Relaxed point defects in Ga3S3As (Cc)

Each is one defect in a periodic cell, named by the atoms that it adds and removes. Nearby atoms may have rearranged, and its site needn't be the most stable one. Unless it was free, the lattice is the bulk crystal's, which may come from another functional.

One S vacancy (As8Ga24S23, charge +2), relaxed in r2SCAN+rVV10:
55
Lattice="0.0923 0 10.6807 -7.6115 -7.5711 5.3311 7.6115 -7.5711 -5.3311" pbc="T T T"
S 5.811 -8.414 -3.97
S 3.8 -10.388 -1.355
S 3.872 -6.808 -1.282
Ga 3.773 -4.927 -0.131
Ga 0.155 -8.429 0.159
As 1.888 -12.283 1.272
S 5.779 -8.491 1.329
As -1.856 -4.834 1.331
S 1.903 -4.819 1.295
S 2.001 -8.404 1.361
Ga -1.881 -10.422 2.555
Ga 1.809 -10.219 2.589
Ga 1.954 -2.94 2.633
Ga -1.951 -2.689 2.561
Ga 5.945 -6.691 2.83
Ga -1.751 -6.754 2.853
As 3.832 -10.289 3.936
S 0.013 -14.254 4.042
As -3.826 -10.39 3.975
S -0.027 -10.35 3.984
S -3.799 -6.672 3.977
S 3.906 -6.649 3.992
As -0.019 -2.854 4.007
S 0.078 -6.82 4.062
Ga -0.02 -4.956 5.245
Ga -3.708 -4.757 5.236
Ga 0.066 -12.265 5.253
Ga 3.907 -4.733 5.265
Ga -3.61 -8.476 5.453
Ga 4.051 -8.393 5.522
Ga 0.2 -0.969 5.514
S -5.713 -8.645 6.572
As -1.893 -12.355 6.65
S 1.939 -12.349 6.676
S 2.011 -8.484 6.656
S -1.895 -4.802 6.673
As 1.939 -4.786 6.66
S -1.926 -8.287 6.844
Ga -6.133 -6.768 7.688
Ga -1.939 -10.249 7.864
Ga -1.77 -2.847 7.905
Ga 1.949 -2.674 7.86
Ga 2.006 -10.366 7.976
Ga 2.148 -6.685 8.163
S -3.788 -10.383 9.303
As 0.011 -10.309 9.31
S 0.102 -6.659 9.319
S 0.073 -2.789 9.292
S 0.162 -14.317 9.392
Ga -0.002 -12.408 10.492
Ga 0.178 -4.726 10.545
Ga -3.763 -4.45 10.85
S -1.823 -12.346 11.964
S -1.798 -8.485 11.985
S -5.562 -8.362 12.011

One S vacancy (As8Ga24S23, charge -2), loosely relaxed in r2SCAN+rVV10:
55
Lattice="0.0923 0 10.6807 -7.6115 -7.5711 5.3311 7.6115 -7.5711 -5.3311" pbc="T T T"
S 5.742 -8.359 -4.006
S 3.702 -10.383 -1.461
S 3.837 -6.802 -1.253
Ga 3.771 -4.909 -0.108
Ga 0.06 -4.728 -0.039
Ga 0.183 -8.44 0.147
As 2.011 -12.373 1.207
S -1.822 -8.456 1.379
S 5.825 -8.519 1.38
S 1.917 -4.788 1.366
S 1.954 -8.363 1.458
Ga 1.998 -10.328 2.497
Ga -2.005 -2.637 2.531
Ga -1.796 -10.403 2.604
Ga 1.895 -2.903 2.724
Ga 5.944 -6.715 2.817
Ga -1.819 -6.678 2.938
As 4.03 -10.418 3.831
S 0.1 -10.391 3.935
S -3.945 -6.773 3.901
S 0.091 -14.205 3.977
As -3.795 -10.407 3.967
S 3.923 -6.643 3.991
As -0.141 -2.802 4.068
S -0.228 -6.462 4.458
Ga 0.095 -12.293 5.239
Ga -3.505 -4.798 5.157
Ga 4.055 -8.52 5.381
Ga 3.861 -4.763 5.356
Ga -3.704 -8.489 5.458
Ga 0.182 -0.876 5.478
Ga -1.035 -4.611 5.614
S 2 -8.449 6.55
As 1.763 -4.8 6.543
As -1.876 -12.364 6.647
S 1.966 -12.288 6.59
S -5.695 -8.55 6.739
S -1.878 -8.405 6.708
Ga -1.465 -3.134 7.724
Ga 1.995 -10.336 7.843
Ga -1.966 -10.272 7.894
Ga 1.956 -2.789 7.86
Ga -5.498 -6.657 8.113
Ga 2.182 -6.607 8.075
S -3.794 -10.414 9.349
As 0.036 -10.322 9.288
S 0.148 -6.64 9.345
S 0.162 -14.301 9.375
S -3.675 -6.742 9.36
S 0.178 -2.781 9.422
Ga 0.087 -12.419 10.537
Ga -3.747 -4.844 10.515
S -1.784 -12.304 11.973
As -1.841 -4.787 12.028
S -5.603 -8.433 12.054

One S vacancy (As8Ga24S23, charge -1, atomic moments summing to 0.6 μB), relaxed in r2SCAN+rVV10:
55
Lattice="0.0923 0 10.6807 -7.6115 -7.5711 5.3311 7.6115 -7.5711 -5.3311" pbc="T T T"
S 5.757 -8.36 -3.999
S 3.77 -10.379 -1.406
S 3.823 -6.775 -1.309
Ga 3.756 -4.908 -0.12
Ga 0.166 -8.455 0.154
As 1.997 -12.37 1.239
S 5.81 -8.507 1.339
S 1.906 -4.782 1.342
S -1.849 -8.463 1.363
S 1.941 -8.349 1.452
Ga 1.951 -10.306 2.502
Ga -1.971 -2.639 2.532
Ga -1.833 -10.411 2.59
Ga 1.915 -2.88 2.673
Ga 5.93 -6.717 2.82
Ga -1.784 -6.675 2.888
As 3.974 -10.417 3.846
S 0.064 -10.392 3.932
S 0.093 -14.198 3.977
As -3.814 -10.389 3.979
S -3.861 -6.721 3.965
S 3.889 -6.661 3.981
As -0.088 -2.777 4.046
S -0.169 -6.519 4.385
Ga 0.091 -12.289 5.249
Ga -3.5 -4.772 5.228
Ga 3.81 -4.761 5.296
Ga 4.063 -8.512 5.402
Ga -3.664 -8.489 5.486
Ga 0.203 -0.854 5.479
Ga -0.715 -4.639 5.59
As -1.891 -12.376 6.644
S 1.97 -12.306 6.601
S 2.015 -8.493 6.593
As 1.745 -4.772 6.605
S -5.684 -8.528 6.706
S -1.838 -8.414 6.725
Ga -1.592 -3.074 7.705
Ga 2.023 -10.384 7.898
Ga -1.943 -10.289 7.895
Ga 1.934 -2.732 7.89
Ga -5.49 -6.666 8.127
Ga 2.116 -6.648 8.092
S -3.8 -10.407 9.331
As 0.044 -10.35 9.31
S 0.109 -6.657 9.345
S 0.144 -14.329 9.383
S -3.662 -6.752 9.361
S 0.097 -2.806 9.359
Ga 0.062 -12.45 10.545
Ga -3.756 -4.861 10.518
Ga 0.139 -4.734 10.625
S -1.849 -12.31 11.954
As -1.841 -4.777 12.017
S -5.592 -8.397 12.07

One As vacancy (As7Ga24S24, charge +3), relaxed in r2SCAN+rVV10:
55
Lattice="0.0923 0 10.6807 -7.6115 -7.5711 5.3311 7.6115 -7.5711 -5.3311" pbc="T T T"
S 5.806 -8.328 -3.931
S 3.79 -10.318 -1.347
S 3.874 -6.782 -1.286
Ga 3.744 -4.895 -0.141
Ga 0.105 -8.39 0.156
S 2.057 -8.461 1.218
S 5.721 -8.481 1.309
S 1.881 -4.803 1.282
Ga -1.919 -2.648 2.51
Ga -1.937 -10.377 2.551
Ga 1.957 -2.923 2.579
Ga -1.748 -6.685 2.764
Ga 5.883 -6.702 2.805
Ga 1.818 -9.732 2.929
S -0.052 -10.456 3.937
S 0.071 -14.27 3.97
As -3.873 -10.34 3.988
As 3.831 -10.342 4.046
S 3.864 -6.679 3.989
S -3.833 -6.647 3.991
As -0.012 -2.846 3.984
S 0.023 -6.853 4.062
Ga -3.289 -4.697 4.922
Ga 0.028 -4.952 5.201
Ga 3.84 -4.758 5.244
Ga 0.091 -12.362 5.293
Ga -3.603 -8.46 5.525
Ga 4.071 -8.417 5.541
Ga 0.14 -0.963 5.512
As -1.911 -12.368 6.632
S 1.938 -12.397 6.683
S -5.675 -8.496 6.694
S 2.006 -8.494 6.659
S -1.783 -8.368 6.745
S -1.895 -4.788 6.658
As 1.917 -4.791 6.679
Ga 2.025 -10.425 7.895
Ga -1.928 -10.272 7.859
Ga -1.84 -2.806 7.919
Ga 1.891 -2.67 7.878
Ga 2.141 -6.702 8.169
Ga -5.478 -7.177 8.531
S -3.549 -6.567 9.186
S -3.789 -10.405 9.291
As 0.065 -10.293 9.315
S 0.091 -6.645 9.308
S 0.019 -2.787 9.295
S 0.109 -14.315 9.426
Ga -0.374 -12.394 10.301
Ga -3.839 -4.868 10.608
Ga 0.123 -4.72 10.572
S -1.883 -12.35 11.996
S -1.829 -8.466 11.957
S -5.63 -8.359 12.033
As -1.85 -4.753 11.98

One As vacancy (As7Ga24S24, charge -3), relaxed in r2SCAN+rVV10:
55
Lattice="0.0923 0 10.6807 -7.6115 -7.5711 5.3311 7.6115 -7.5711 -5.3311" pbc="T T T"
S 3.772 -10.489 -1.378
S 3.823 -6.794 -1.273
Ga 3.771 -4.928 -0.076
Ga 0.117 -8.455 0.069
Ga 0.338 -12.465 0.596
S 1.887 -4.813 1.331
S -1.945 -12.32 1.393
S 1.866 -8.353 1.391
S 5.931 -8.395 1.486
Ga 1.803 -10.589 1.822
Ga -2.058 -2.752 2.515
Ga -1.833 -10.401 2.642
Ga 1.974 -2.84 2.598
Ga -1.825 -6.682 2.829
Ga 6.144 -6.578 2.993
As 3.672 -10.353 3.745
S 0.104 -10.458 3.849
As -0.047 -2.755 3.947
S -0.034 -14.238 3.981
As -3.809 -10.392 4.023
S 0.061 -6.69 4.001
S 4.002 -6.619 4.004
S -3.747 -6.642 4.092
Ga 0.054 -12.308 5.19
Ga -0.047 -4.829 5.205
Ga 3.976 -4.722 5.302
Ga 3.93 -8.541 5.377
Ga -3.627 -8.466 5.489
Ga 0.24 -0.832 5.453
Ga -4.062 -4.803 5.796
S 1.923 -12.295 6.585
S -5.663 -8.584 6.591
S 5.766 -8.481 6.616
As 1.95 -4.774 6.624
As -1.86 -12.359 6.682
S 1.952 -8.498 6.662
S -1.788 -8.41 6.727
S -1.77 -4.709 6.711
Ga -5.758 -6.373 7.581
Ga -1.84 -10.271 7.927
Ga 1.951 -2.704 7.911
Ga 1.995 -10.423 7.992
Ga -1.778 -2.818 7.989
Ga 2.121 -6.685 8.127
S -4.034 -6.623 9.112
S -3.762 -10.393 9.309
S 0.07 -6.63 9.278
As 0.056 -10.481 9.44
S 0.102 -2.799 9.37
S 0.322 -14.127 9.617
Ga -3.894 -4.821 10.383
Ga 0.115 -4.756 10.613
As -1.934 -4.828 11.9
S -1.82 -8.492 12.012
S -5.544 -8.409 12.042

One As vacancy (As7Ga24S24, charge +1), relaxed in r2SCAN+rVV10:
55
Lattice="0.0923 0 10.6807 -7.6115 -7.5711 5.3311 7.6115 -7.5711 -5.3311" pbc="T T T"
S 3.757 -10.325 -1.378
S 3.896 -6.723 -1.313
Ga 3.773 -4.851 -0.144
Ga 0.144 -8.382 0.233
S 1.921 -4.804 1.307
S 2.008 -8.505 1.372
S 5.78 -8.494 1.379
S -1.914 -8.421 1.355
Ga 2.19 -10.647 2.013
Ga -2.013 -2.663 2.527
Ga -1.799 -10.363 2.581
Ga 1.936 -2.926 2.611
Ga 5.927 -6.664 2.795
Ga -1.87 -6.611 2.916
S 0.273 -10.66 3.578
As 3.799 -10.375 3.893
S 3.873 -6.641 3.932
S 0.061 -14.307 3.994
As -3.769 -10.295 4.003
As -0.056 -2.822 3.975
S -0.007 -6.789 4.076
S -3.887 -6.478 4.209
Ga 0.136 -12.297 5.19
Ga -0.104 -4.904 5.23
Ga 3.829 -4.765 5.247
Ga 3.934 -8.468 5.412
Ga -3.62 -8.369 5.524
Ga 0.159 -0.98 5.537
Ga -3.998 -4.49 5.58
As -1.85 -12.334 6.592
S 1.95 -12.34 6.638
S 1.934 -8.47 6.639
S 5.78 -8.405 6.63
S -5.681 -8.507 6.715
S -1.784 -8.366 6.745
As 1.879 -4.787 6.656
S -1.913 -4.693 6.686
Ga 2.029 -10.386 7.916
Ga -1.929 -10.265 7.86
Ga 1.986 -2.693 7.886
Ga -1.735 -2.835 8.027
Ga 2.143 -6.692 8.16
Ga -5.496 -7.169 8.536
S -3.567 -6.581 9.202
S -3.792 -10.405 9.293
As 0.044 -10.258 9.332
S 0.141 -14.271 9.435
S 0.12 -6.641 9.362
S 0.143 -2.781 9.365
Ga -0.331 -12.358 10.338
Ga -3.801 -4.801 10.564
Ga 0.137 -4.725 10.629
S -1.899 -12.327 11.981
S -5.6 -8.37 12.047
As -1.863 -4.766 12.007

One As vacancy (As7Ga24S24, charge -1), loosely relaxed in r2SCAN+rVV10:
55
Lattice="0.0923 0 10.6807 -7.6115 -7.5711 5.3311 7.6115 -7.5711 -5.3311" pbc="T T T"
S 3.807 -10.349 -1.409
S 3.837 -6.718 -1.264
Ga 3.762 -4.824 -0.116
Ga 0.162 -8.523 0.168
Ga 0.105 -12.865 0.354
S 1.912 -4.767 1.338
S -1.888 -8.459 1.372
S 5.833 -8.483 1.388
S 1.981 -8.404 1.397
Ga 2.301 -10.53 2.002
Ga -2.003 -2.745 2.465
Ga -1.762 -10.418 2.579
Ga 1.959 -2.801 2.594
Ga 5.973 -6.646 2.837
Ga -1.864 -6.62 2.896
S 0.314 -10.676 3.574
As 3.856 -10.304 3.91
As -0.043 -2.803 3.941
S -0.194 -14.28 4.008
As -3.721 -10.272 4.016
S 3.903 -6.629 3.977
S 0.005 -6.746 4.066
S -3.798 -6.468 4.317
Ga 0.073 -12.333 5.183
Ga -0.049 -4.857 5.232
Ga 3.884 -4.727 5.259
Ga 3.951 -8.444 5.459
Ga 0.195 -0.902 5.452
Ga -3.582 -8.388 5.625
Ga -3.909 -4.417 5.659
As -1.872 -12.324 6.642
S 1.926 -12.329 6.59
S -5.704 -8.538 6.569
S 1.948 -8.499 6.693
S 5.812 -8.424 6.652
As 1.922 -4.77 6.665
S -1.82 -4.675 6.729
S -1.73 -8.45 6.858
Ga -6.167 -6.407 7.645
Ga 2.017 -2.663 7.901
Ga 1.985 -10.438 7.995
Ga -1.829 -10.341 8.033
Ga -1.675 -2.793 8.041
Ga 2.117 -6.685 8.169
S -4.211 -6.417 8.824
S -3.788 -10.369 9.325
S 0.194 -14.375 9.376
S 0.097 -6.707 9.354
S 0.181 -2.825 9.389
As 0.119 -10.606 9.564
Ga -3.924 -4.839 10.382
Ga 0.139 -4.793 10.634
As -1.95 -4.848 11.892
S -1.913 -12.343 12.003
S -5.562 -8.389 11.986

One As vacancy (As7Ga24S24, charge +2, atomic moments summing to 0.5 μB), relaxed in r2SCAN+rVV10:
55
Lattice="0.0923 0 10.6807 -7.6115 -7.5711 5.3311 7.6115 -7.5711 -5.3311" pbc="T T T"
S 5.797 -8.365 -3.941
S 3.792 -10.359 -1.379
S 3.869 -6.787 -1.292
Ga 3.757 -4.901 -0.149
Ga 0.108 -8.39 0.159
S 2.07 -8.464 1.206
S 5.75 -8.484 1.325
S 1.893 -4.797 1.277
Ga -1.921 -10.376 2.539
Ga -1.963 -2.684 2.527
Ga 1.951 -2.919 2.586
Ga -1.789 -6.651 2.839
Ga 5.923 -6.702 2.81
Ga 1.867 -9.826 2.852
S -0.02 -10.458 3.907
S 0.071 -14.26 3.96
As -3.851 -10.355 3.981
As 3.863 -10.352 4.029
S 0.044 -6.803 4.048
S -3.822 -6.655 4.019
S 3.899 -6.676 3.986
As -0.023 -2.833 3.971
Ga -0.041 -4.92 5.212
Ga 3.856 -4.755 5.242
Ga 0.112 -12.349 5.279
Ga -3.831 -4.704 5.297
Ga -3.602 -8.448 5.488
Ga 4.062 -8.427 5.532
Ga 0.153 -0.964 5.5
As -1.89 -12.375 6.623
S 1.995 -8.48 6.637
S -1.901 -4.76 6.637
S 1.946 -12.365 6.672
S -5.668 -8.505 6.682
S -1.784 -8.384 6.727
As 1.91 -4.784 6.654
Ga 2.06 -10.391 7.912
Ga -1.925 -10.281 7.85
Ga -1.805 -2.848 7.903
Ga 1.914 -2.678 7.87
Ga 2.144 -6.688 8.148
Ga -5.488 -7.143 8.481
S -3.558 -6.571 9.173
S -3.782 -10.403 9.284
As 0.068 -10.282 9.3
S 0.101 -6.645 9.311
S 0.046 -2.79 9.298
S 0.151 -14.309 9.426
Ga -0.276 -12.383 10.325
Ga -3.826 -4.868 10.602
Ga 0.121 -4.722 10.577
S -1.854 -12.344 11.98
S -5.617 -8.363 12.025
S -1.808 -8.445 11.985
As -1.849 -4.773 11.981

One As vacancy (As7Ga24S24, charge -2, atomic moments summing to 0.6 μB), relaxed in r2SCAN+rVV10:
55
Lattice="0.0923 0 10.6807 -7.6115 -7.5711 5.3311 7.6115 -7.5711 -5.3311" pbc="T T T"
S 3.82 -10.412 -1.412
S 3.834 -6.75 -1.263
Ga 3.766 -4.869 -0.093
Ga 0.178 -8.493 0.142
Ga 0.21 -12.701 0.434
S -1.876 -8.494 1.342
S 1.896 -4.781 1.329
S 5.867 -8.454 1.422
S 1.958 -8.382 1.412
Ga 2.045 -10.59 1.942
Ga -2.007 -2.753 2.467
Ga -1.797 -10.414 2.63
Ga 1.978 -2.809 2.588
Ga -1.827 -6.672 2.847
Ga 6.031 -6.636 2.907
S 0.171 -10.534 3.788
As 3.761 -10.296 3.83
As -0.031 -2.785 3.934
S -0.144 -14.246 4.014
As -3.772 -10.327 4.025
S 0.053 -6.712 4.022
S 3.941 -6.616 3.999
S -3.742 -6.594 4.173
Ga 0.048 -12.307 5.224
Ga -0.044 -4.845 5.219
Ga 3.928 -4.717 5.287
Ga 3.96 -8.478 5.431
Ga 0.205 -0.88 5.45
Ga -3.588 -8.426 5.572
Ga -3.988 -4.601 5.662
S 1.929 -12.322 6.601
S -5.686 -8.544 6.574
S 5.815 -8.442 6.635
As -1.879 -12.348 6.685
S 1.962 -8.503 6.686
As 1.937 -4.771 6.652
S -1.796 -4.702 6.71
S -1.746 -8.444 6.821
Ga -6.087 -6.379 7.63
Ga 1.982 -2.678 7.905
Ga 2.013 -10.434 7.995
Ga -1.827 -10.321 8.012
Ga -1.733 -2.821 8.011
Ga 2.124 -6.687 8.153
S -4.17 -6.432 8.868
S -3.774 -10.368 9.332
S 0.093 -6.682 9.323
S 0.139 -2.812 9.372
S 0.247 -14.278 9.463
As 0.125 -10.556 9.528
Ga -3.929 -4.797 10.373
Ga 0.122 -4.775 10.615
As -1.949 -4.851 11.879
S -1.876 -12.332 12.04
S -5.56 -8.397 12.003

One As vacancy (As7Ga24S24, charge -4, atomic moments summing to 0.6 μB), loosely relaxed in r2SCAN+rVV10:
55
Lattice="0.0923 0 10.6807 -7.6115 -7.5711 5.3311 7.6115 -7.5711 -5.3311" pbc="T T T"
S 5.741 -8.423 -3.993
S 3.773 -10.46 -1.406
S 3.817 -6.785 -1.269
Ga 3.766 -4.911 -0.086
Ga 0.142 -8.493 0.081
Ga 0.457 -12.491 0.474
S 1.884 -4.808 1.321
S 1.863 -8.421 1.426
S 5.876 -8.436 1.438
Ga 1.827 -10.691 1.928
Ga -2.026 -2.72 2.54
Ga -1.839 -10.418 2.619
Ga 1.972 -2.82 2.574
Ga -1.818 -6.698 2.825
Ga 6.08 -6.617 2.953
As 3.701 -10.322 3.82
S 0.056 -10.445 3.884
S 0.009 -14.224 3.992
As -3.826 -10.389 4.003
S -3.754 -6.665 4.041
S 0.066 -6.686 4.003
S 3.97 -6.624 4.016
As -0.024 -2.762 3.966
Ga 0.043 -12.306 5.205
Ga -0.09 -4.84 5.231
Ga 3.977 -4.715 5.305
Ga 4.015 -8.52 5.428
Ga -3.657 -8.457 5.471
Ga 0.215 -0.828 5.457
Ga -4.244 -4.798 5.728
S 1.923 -12.267 6.587
S -5.654 -8.533 6.625
S 1.985 -8.469 6.642
As 1.932 -4.781 6.617
As -1.882 -12.358 6.681
S -1.802 -8.407 6.687
S -1.852 -4.71 6.677
Ga -5.626 -6.254 7.674
Ga -1.846 -10.253 7.907
Ga 1.931 -2.716 7.9
Ga 2.003 -10.388 7.97
Ga -1.805 -2.845 7.976
Ga 2.117 -6.682 8.128
S -3.938 -6.664 9.245
S -3.771 -10.396 9.294
S 0.077 -6.648 9.291
As 0.052 -10.477 9.393
S 0.089 -2.814 9.356
S 0.26 -14.212 9.538
Ga -3.853 -4.81 10.422
Ga 0.107 -4.763 10.61
As -1.908 -4.805 11.939
S -1.821 -12.302 12.012
S -1.813 -8.497 11.998
S -5.568 -8.418 12.044

One Ga vacancy (As8Ga23S24, charge -3), loosely relaxed in r2SCAN+rVV10:
55
Lattice="0.0923 0 10.6807 -7.6115 -7.5711 5.3311 7.6115 -7.5711 -5.3311" pbc="T T T"
S 5.729 -8.395 -3.94
S 3.819 -10.363 -1.307
S 3.851 -6.741 -1.277
Ga 3.878 -4.875 -0.042
Ga 0.115 -8.481 0.122
As 1.863 -12.361 1.339
S 5.799 -8.479 1.344
S 1.955 -8.4 1.324
S 1.904 -4.745 1.294
Ga -1.799 -10.354 2.608
Ga 1.729 -10.237 2.576
Ga 1.962 -2.825 2.581
Ga -1.958 -2.7 2.567
Ga 5.893 -6.547 2.737
Ga -1.756 -6.67 2.789
S -0.038 -10.45 3.935
S 0.038 -14.243 4.012
As -3.828 -10.373 3.964
As 3.757 -10.365 3.98
S -3.769 -6.665 4.004
S 3.861 -6.664 3.993
As 0.003 -2.793 3.995
S 0.028 -6.798 4.083
Ga -0.037 -4.886 5.195
Ga 3.891 -4.741 5.242
Ga -3.784 -4.741 5.278
Ga 0.205 -0.807 5.434
Ga -3.638 -8.485 5.484
Ga 4.013 -8.475 5.476
As -1.623 -12.378 6.42
As 1.916 -4.791 6.645
S -1.891 -4.745 6.641
S 1.937 -12.332 6.725
S -5.67 -8.481 6.653
S 2.007 -8.493 6.703
S -1.865 -8.406 6.78
Ga -1.902 -10.418 7.763
Ga 2.059 -10.484 7.926
Ga -1.862 -2.809 7.939
Ga 1.916 -2.7 7.89
Ga -5.638 -6.692 8.242
Ga 2.142 -6.683 8.163
S -3.77 -10.413 9.265
As 0.037 -10.361 9.281
S 0.102 -6.646 9.328
S 0.033 -2.828 9.304
S 0.017 -14.352 9.445
S -3.719 -6.676 9.366
Ga 0.028 -12.435 10.547
Ga -3.941 -4.866 10.644
Ga 0.126 -4.736 10.615
S -1.869 -12.271 11.942
S -1.831 -8.445 11.959
As -1.865 -4.767 11.972
S -5.598 -8.408 12.057

One Ga vacancy (As8Ga23S24, charge -2, atomic moments summing to 0.6 μB), relaxed in r2SCAN+rVV10:
55
Lattice="0.0923 0 10.6807 -7.6115 -7.5711 5.3311 7.6115 -7.5711 -5.3311" pbc="T T T"
S 5.736 -8.398 -3.949
S 3.838 -10.353 -1.302
S 3.852 -6.761 -1.295
Ga 3.826 -4.868 -0.154
Ga 0.116 -8.461 0.135
S 5.802 -8.51 1.348
S 1.921 -4.746 1.266
As 1.852 -12.346 1.356
S 1.943 -8.404 1.357
Ga -1.799 -10.339 2.6
Ga 1.706 -10.239 2.614
Ga 1.974 -2.825 2.562
Ga -1.943 -2.705 2.56
Ga -1.756 -6.67 2.791
Ga 5.953 -6.672 2.777
As -3.835 -10.348 3.949
S -0.077 -10.447 3.975
As 3.748 -10.384 3.988
S -3.777 -6.653 4.008
S 3.906 -6.665 3.976
As 0.022 -2.805 3.987
S -0.033 -14.205 4.076
S 0.046 -6.793 4.059
Ga -0.035 -4.898 5.192
Ga 3.921 -4.737 5.228
Ga -3.784 -4.732 5.287
Ga 0.205 -0.825 5.425
Ga -3.662 -8.464 5.492
Ga 4.02 -8.491 5.472
As -1.775 -12.387 6.535
S -1.887 -4.765 6.643
As 1.934 -4.792 6.623
S 1.905 -12.326 6.736
S -5.679 -8.459 6.675
S 2.007 -8.498 6.682
S -1.842 -8.359 6.734
Ga -1.799 -10.301 7.779
Ga 2.092 -10.477 7.925
Ga 1.907 -2.703 7.871
Ga -1.869 -2.847 7.952
Ga 2.139 -6.693 8.136
Ga -5.693 -6.656 8.273
S -3.719 -10.44 9.2
As 0.081 -10.357 9.299
S 0.104 -6.65 9.316
S 0.037 -2.835 9.297
S 0.093 -14.351 9.436
S -3.772 -6.69 9.381
Ga 0.027 -12.44 10.559
Ga 0.117 -4.745 10.607
Ga -3.962 -4.875 10.656
S -1.838 -8.437 11.946
S -1.86 -12.272 11.95
S -5.598 -8.408 12.042
As -1.877 -4.772 11.969

One interstitial S atom (As8Ga24S25, charge -2), loosely relaxed in r2SCAN+rVV10:
57
Lattice="0.0923 0 10.6807 -7.6115 -7.5711 5.3311 7.6115 -7.5711 -5.3311" pbc="T T T"
S 5.727 -8.352 -3.906
S 3.703 -10.408 -1.315
S 3.705 -6.985 -1.152
Ga 4.529 -5.006 -0.688
Ga 0.056 -4.787 -0.026
Ga 0.121 -8.492 0.134
S 1.937 -4.69 1.164
S 5.877 -8.566 1.334
S 1.96 -8.416 1.34
As 1.66 -12.33 1.437
S -1.843 -8.503 1.417
Ga 1.775 -2.86 2.42
Ga -2.034 -2.65 2.618
Ga 1.801 -10.185 2.666
Ga 5.922 -6.738 2.794
Ga -1.808 -6.633 2.82
Ga -1.614 -10.152 3.024
S -1.166 -12.368 3.212
S 3.795 -6.838 3.812
As 3.841 -10.373 4.006
S -3.839 -6.655 4.048
As -0.062 -2.829 4.005
As -3.808 -10.344 4.093
S 0.009 -6.709 4.054
S 0.28 -14.433 4.347
S 0.307 -9.814 4.379
Ga 3.657 -4.824 4.889
Ga 0.075 -12.079 5.183
Ga -0.142 -4.882 5.26
Ga -3.938 -4.745 5.357
Ga 4.026 -8.456 5.494
Ga -3.788 -8.446 5.577
Ga 0.377 -1.091 5.631
S 1.956 -12.323 6.64
As 1.888 -4.854 6.589
As -1.822 -12.373 6.69
S 2.015 -8.465 6.702
S -5.831 -8.385 6.653
S -1.995 -4.77 6.662
S -1.92 -8.386 6.751
Ga 1.976 -10.415 7.92
Ga -2.047 -10.288 7.891
Ga 2.04 -2.843 7.928
Ga -1.805 -2.869 7.969
Ga 2.103 -6.677 8.177
Ga -5.575 -6.706 8.251
S -4.02 -10.357 9.139
As -0.018 -10.374 9.274
S -3.646 -6.721 9.346
S 0.042 -6.682 9.331
S 0.087 -2.908 9.275
S 0.087 -14.388 9.419
Ga -0.164 -12.481 10.53
Ga -3.806 -4.885 10.576
S -2.185 -12.023 11.43
As -1.87 -4.733 12.012
S -5.418 -8.525 12.159

One interstitial S atom (As8Ga24S25, charge -1, atomic moments summing to 0.6 μB), loosely relaxed in r2SCAN+rVV10:
57
Lattice="0.0923 0 10.6807 -7.6115 -7.5711 5.3311 7.6115 -7.5711 -5.3311" pbc="T T T"
S 5.731 -8.346 -3.909
S 3.743 -10.37 -1.318
S 3.632 -7.002 -1.075
Ga 4.238 -4.947 -0.564
Ga 0.064 -4.784 -0.042
Ga 0.131 -8.501 0.165
S 1.951 -4.709 1.175
S 5.836 -8.558 1.319
As 1.736 -12.34 1.388
S 1.939 -8.42 1.421
S -1.83 -8.525 1.464
Ga 1.82 -2.863 2.445
Ga -2.006 -2.656 2.601
Ga 1.823 -10.245 2.655
Ga 5.906 -6.737 2.779
Ga -1.754 -6.649 2.849
S -1.578 -12.444 2.931
Ga -1.684 -10.193 3.066
S 3.816 -6.817 3.849
As 3.845 -10.397 4.016
S -3.807 -6.627 4.044
As -0.039 -2.807 4.005
As -3.866 -10.258 4.114
S 0.051 -6.752 4.11
S 0.181 -14.316 4.231
S 0.254 -10.096 4.373
Ga 3.672 -4.846 4.977
Ga 0.128 -12.241 5.305
Ga -0.081 -4.88 5.27
Ga -3.861 -4.714 5.33
Ga 4.035 -8.471 5.492
Ga -3.792 -8.383 5.604
Ga 0.318 -0.997 5.59
As -1.861 -12.372 6.654
S 2.009 -12.36 6.72
S 2.008 -8.466 6.656
S -5.832 -8.385 6.681
S -1.951 -4.769 6.665
As 1.922 -4.833 6.658
S -1.913 -8.37 6.759
Ga 2.026 -10.388 7.905
Ga -2.009 -10.277 7.885
Ga 2.005 -2.753 7.91
Ga -1.8 -2.867 7.967
Ga -5.554 -6.679 8.227
Ga 2.078 -6.721 8.191
S -3.969 -10.397 9.162
As 0.039 -10.35 9.245
S 0.024 -6.698 9.347
S 0.084 -2.884 9.285
S 0.096 -14.424 9.373
S -3.672 -6.752 9.377
Ga -0.005 -12.493 10.43
Ga -3.785 -4.908 10.598
S -2.027 -11.816 11.267
As -1.84 -4.752 12.026
S -5.456 -8.46 12.092
